Relaxed structures: R-3m B6As(01-12) on C2/c BiVO4(11-1)

2 cells of B6As(01-12) on 2 of BiVO4(11-1), with [01-1-1] along [101]; the film is strained by +3.1% and −3.6% in the plane and +0.0% along its normal. The learned potential PET-MAD placed the film on the substrate, for up to three pairs of terminations. DFT then relaxed up to 6 Å on each side of the interface, with the rest of the substrate held and the rest of the film rigid, and the same atoms of each slab alone.

The interface (20 As, 120 B, 16 Bi, 64 O and 16 V atoms), relaxed in r2SCAN+rVV10:
236
Lattice="5.1177 0 0 -0.0016 12.6431 0 0 0 51.2" pbc="T T F"
O 0.85 4.453 6.631
O 3.408 10.774 6.631
Bi 5.084 0.012 6.852
Bi 2.524 6.333 6.852
O 4.489 2.168 7.034
O 1.929 8.49 7.034
O 1.833 1.114 7.489
O 4.391 7.436 7.489
V 5.01 3.641 7.7
V 2.45 9.962 7.7
O 3.582 4.681 7.986
O 1.023 11.002 7.986
O 1.437 6.241 8.701
O 3.995 12.562 8.701
V 2.586 0.969 8.988
V 0.026 7.29 8.988
O 0.704 3.413 9.244
O 3.262 9.735 9.244
O 3.255 2.368 9.758
O 0.695 8.69 9.758
O 1.401 0.374 10.02
O 3.959 6.695 10.02
Bi 2.519 4.568 10.091
Bi 5.077 10.89 10.091
Bi 5.099 2.014 11.323
Bi 2.539 8.335 11.323
O 1.248 6.221 11.461
O 3.806 12.543 11.461
O 4.398 4.277 11.674
O 1.838 10.598 11.674
O 1.839 3.327 12.094
O 4.397 9.649 12.094
V 0.003 5.631 12.472
V 2.561 11.953 12.472
O 1.292 0.441 12.751
O 3.85 6.762 12.751
O 3.833 1.874 13.353
O 1.273 8.196 13.353
V 2.562 3.005 13.632
V 0.002 9.327 13.632
O 0.726 5.309 14.011
O 3.284 11.631 14.011
O 3.285 4.359 14.43
O 0.725 10.681 14.43
O 1.291 2.45 14.657
O 3.849 8.772 14.657
Bi 0.003 0.347 14.807
Bi 2.561 6.668 14.807
Bi 0.002 4.034 15.972
Bi 2.56 10.355 15.972
O 3.832 1.93 16.122
O 1.272 8.252 16.122
O 1.838 0.021 16.348
O 4.396 6.343 16.348
O 1.837 5.393 16.768
O 4.395 11.714 16.768
V 2.561 1.375 17.146
V 0.001 7.697 17.146
O 1.29 2.506 17.426
O 3.848 8.828 17.426
O 3.831 3.94 18.027
O 1.271 10.261 18.027
V 2.56 5.071 18.307
V 0 11.393 18.307
O 3.284 1.054 18.685
O 0.724 7.375 18.685
O 0.708 0.056 19.208
O 1.297 4.435 19.243
O 3.259 6.386 19.214
O 3.863 10.785 19.282
Bi 0.019 2.529 19.385
Bi 2.622 8.809 19.39
Bi 2.5 12.463 20.704
O 1.82 1.966 20.768
O 3.743 4.043 20.833
O 1.397 10.325 20.79
Bi 4.733 6.02 21.007
O 4.204 8.787 21.173
V 2.342 3.356 21.691
O 1.031 4.328 21.878
V 0.421 9.488 21.942
O 4.516 0.659 22.289
O 3.216 6.32 22.43
O 1.355 8.124 22.378
O 1.804 12.341 22.765
O 2.773 2.753 23.201
O 5.071 10.638 23.172
V 0.287 12.627 23.489
V 2.176 6.922 23.746
O 1.091 5.772 23.949
O 0.957 1.196 24.666
Bi 3.694 3.917 24.717
Bi 3.051 10.171 24.655
O 1.425 8.23 24.882
O 3.435 6.552 25.034
O 4.077 12.265 25.033
B 0.569 1.392 26.007
B 0.645 7.951 26.026
B 4.129 7.083 26.126
B 4.21 0.449 26.202
B 4.165 2.245 26.257
B 4.197 8.822 26.308
As 1.538 4.585 26.535
As 1.506 10.948 26.741
B 0.551 6.42 26.994
B 0.548 2.832 27.067
B 0.566 0.041 27.157
B 0.539 9.247 27.204
B 3.163 1.401 27.432
B 3.17 7.849 27.462
B 1.499 1.443 27.609
B 1.487 7.81 27.63
B 4.131 6.393 27.826
B 4.143 0.015 27.924
B 4.136 2.834 27.891
B 4.138 9.214 27.992
As 3.213 4.618 28.261
As 3.228 10.944 28.365
B 0.469 2.427 28.837
B 0.46 6.783 28.805
B 0.468 0.481 28.866
B 4.106 1.441 28.945
B 0.46 8.746 28.896
B 4.11 7.761 28.954
B 0.831 3.648 30.11
B 2.309 4.619 30.051
B 0.829 5.577 30.101
B 0.829 9.962 30.139
B 2.294 10.942 30.086
B 0.827 11.909 30.13
As 3.172 1.456 30.699
As 3.17 7.771 30.702
B 2.271 3.228 31.102
B 2.271 6.006 31.101
B 2.27 9.55 31.102
B 2.27 12.328 31.101
B 4.892 4.616 31.349
B 4.891 10.938 31.349
B 3.226 4.617 31.604
B 3.225 10.938 31.604
B 0.728 6.005 31.85
B 0.727 12.327 31.85
B 0.731 3.229 31.852
B 0.731 9.55 31.852
As 4.956 1.456 32.257
As 4.955 7.778 32.257
B 2.172 3.649 32.83
B 2.171 5.585 32.829
B 2.171 9.971 32.83
B 2.171 11.907 32.829
B 0.692 4.618 32.897
B 0.691 10.939 32.897
B 4.018 1.456 34.014
B 4.017 7.778 34.014
B 2.538 0.488 34.081
B 2.537 2.424 34.08
B 2.538 6.81 34.081
B 2.536 8.745 34.08
As 4.871 4.618 34.653
As 4.87 10.939 34.653
B 3.98 0.068 35.06
B 3.98 2.845 35.059
B 3.979 6.389 35.06
B 3.979 9.167 35.059
B 1.483 1.456 35.307
B 1.483 7.777 35.307
B 4.934 1.456 35.562
B 4.934 7.777 35.562
B 2.44 0.068 35.81
B 2.437 2.845 35.808
B 2.439 6.39 35.81
B 2.436 9.166 35.808
As 1.546 4.617 36.215
As 1.546 10.939 36.215
B 3.881 0.488 36.788
B 3.88 2.425 36.788
B 3.88 6.81 36.788
B 3.879 8.746 36.788
B 2.401 1.457 36.855
B 2.4 7.778 36.855
B 4.247 3.649 38.039
B 0.608 4.617 37.972
B 4.245 5.584 38.039
B 4.246 9.97 38.039
B 0.608 10.939 37.972
B 4.244 11.906 38.039
As 1.462 1.457 38.611
As 1.461 7.779 38.611
B 0.57 3.228 39.018
B 0.57 6.006 39.017
B 0.569 9.55 39.018
B 0.569 12.328 39.017
B 3.192 4.616 39.265
B 3.191 10.938 39.265
B 1.525 4.617 39.52
B 1.524 10.938 39.52
B 4.148 3.229 39.768
B 4.145 6.005 39.766
B 4.147 9.55 39.768
B 4.144 12.327 39.766
As 3.252 1.455 40.163
As 3.251 7.777 40.163
B 0.472 3.643 40.736
B 0.472 5.594 40.735
B 0.472 9.964 40.736
B 0.471 11.915 40.735
B 4.13 4.618 40.805
B 4.129 10.94 40.805
B 2.292 1.457 41.91
B 2.291 7.779 41.91
B 0.825 0.473 42.003
B 0.824 2.439 42
B 0.824 6.794 42.003
B 0.823 8.761 42
As 3.254 4.621 42.586
As 3.254 10.942 42.586
B 2.276 0.002 42.92
B 2.275 2.916 42.917
B 2.275 6.324 42.92
B 2.275 9.238 42.917
B 4.891 1.458 43.206
B 4.89 7.779 43.206
B 3.246 1.46 43.398
B 3.246 7.781 43.398
B 0.711 2.952 43.737
B 0.709 6.286 43.741
B 0.711 9.273 43.737
B 0.709 12.607 43.741
As 4.814 4.616 44.422
As 4.813 10.938 44.422
B 2.149 0.654 44.489
B 2.15 2.269 44.486
B 2.148 6.976 44.489
B 2.149 8.59 44.486
B 0.762 1.461 44.592
B 0.761 7.783 44.592

The strained slab of R-3m B6As(01-12) alone (20 As and 120 B atoms), relaxed in r2SCAN+rVV10:
140
Lattice="5.1177 0 0 -0.0016 12.6431 0 0 0 32" pbc="T T F"
B 0.496 1.472 6.798
B 0.495 7.794 6.798
B 4.244 0.678 6.936
B 4.244 2.265 6.936
B 4.244 7 6.936
B 4.244 8.587 6.936
As 1.595 4.633 7.018
As 1.595 10.954 7.018
B 0.568 2.953 7.67
B 0.568 6.312 7.67
B 0.568 9.274 7.671
B 0.567 12.634 7.67
B 3.152 1.472 8.053
B 3.151 7.793 8.053
B 1.504 1.472 8.206
B 1.503 7.794 8.207
B 4.124 0.018 8.509
B 4.124 2.926 8.509
B 4.123 6.339 8.51
B 4.123 9.247 8.51
As 3.144 4.632 8.838
As 3.143 10.954 8.838
B 0.457 0.495 9.421
B 0.457 2.448 9.421
B 0.457 6.817 9.421
B 0.457 8.77 9.421
B 4.115 1.472 9.53
B 4.114 7.793 9.531
B 2.285 4.633 10.624
B 2.284 10.955 10.624
B 0.815 3.668 10.691
B 0.815 5.598 10.69
B 0.814 9.989 10.691
B 0.814 11.919 10.69
As 3.158 1.472 11.27
As 3.158 7.794 11.27
B 2.256 3.244 11.666
B 2.256 6.022 11.665
B 2.255 9.566 11.666
B 2.255 12.344 11.665
B 4.877 4.632 11.913
B 4.877 10.954 11.913
B 3.211 4.633 12.168
B 3.21 10.954 12.168
B 0.716 3.245 12.416
B 0.713 6.021 12.414
B 0.716 9.566 12.416
B 0.712 12.343 12.414
As 4.941 1.472 12.822
As 4.94 7.794 12.822
B 2.157 3.665 13.394
B 2.156 5.601 13.394
B 2.156 9.987 13.394
B 2.156 11.923 13.394
B 0.677 4.634 13.461
B 0.676 10.955 13.461
B 2.524 0.504 14.646
B 4.003 1.472 14.578
B 2.522 2.44 14.645
B 2.523 6.826 14.646
B 4.002 7.794 14.578
B 2.521 8.761 14.645
As 4.856 4.634 15.217
As 4.855 10.955 15.217
B 3.965 0.084 15.624
B 3.965 2.861 15.623
B 3.964 6.405 15.624
B 3.964 9.183 15.623
B 1.468 1.472 15.871
B 1.468 7.793 15.871
B 4.92 1.472 16.126
B 4.919 7.794 16.126
B 2.425 0.084 16.374
B 2.422 2.861 16.372
B 2.425 6.406 16.374
B 2.421 9.182 16.372
As 1.531 4.633 16.78
As 1.531 10.955 16.78
B 3.866 0.504 17.352
B 2.386 1.473 17.419
B 3.865 2.441 17.352
B 3.865 6.826 17.352
B 2.385 7.794 17.419
B 3.865 8.762 17.352
B 0.594 4.633 18.536
B 0.593 10.955 18.536
B 4.232 3.665 18.604
B 4.23 5.6 18.603
B 4.231 9.986 18.604
B 4.229 11.922 18.603
As 1.447 1.473 19.176
As 1.446 7.795 19.176
B 0.555 3.244 19.583
B 0.555 6.022 19.582
B 0.554 9.566 19.583
B 0.554 12.344 19.582
B 3.177 4.632 19.83
B 3.176 10.954 19.83
B 1.51 4.633 20.084
B 1.509 10.954 20.084
B 4.133 3.245 20.332
B 4.13 6.021 20.331
B 4.133 9.566 20.332
B 4.129 12.343 20.331
As 3.237 1.471 20.728
As 3.236 7.793 20.728
B 0.458 3.659 21.301
B 0.457 5.61 21.3
B 0.457 9.98 21.301
B 0.456 11.931 21.3
B 4.115 4.634 21.37
B 4.114 10.956 21.37
B 2.277 1.473 22.474
B 2.276 7.795 22.474
B 0.81 0.489 22.567
B 0.809 2.455 22.565
B 0.809 6.81 22.567
B 0.808 8.777 22.565
As 3.239 4.637 23.151
As 3.239 10.958 23.151
B 2.261 0.018 23.484
B 2.26 2.932 23.481
B 2.26 6.34 23.484
B 2.26 9.254 23.481
B 4.876 1.474 23.77
B 4.875 7.795 23.77
B 3.231 1.476 23.962
B 3.231 7.797 23.962
B 0.697 2.968 24.301
B 0.694 6.302 24.305
B 0.696 9.289 24.301
B 0.694 12.623 24.305
As 4.799 4.632 24.986
As 4.798 10.954 24.986
B 2.134 0.67 25.053
B 2.135 2.285 25.051
B 2.133 6.992 25.053
B 2.134 8.606 25.051
B 0.747 1.477 25.156
B 0.746 7.799 25.156
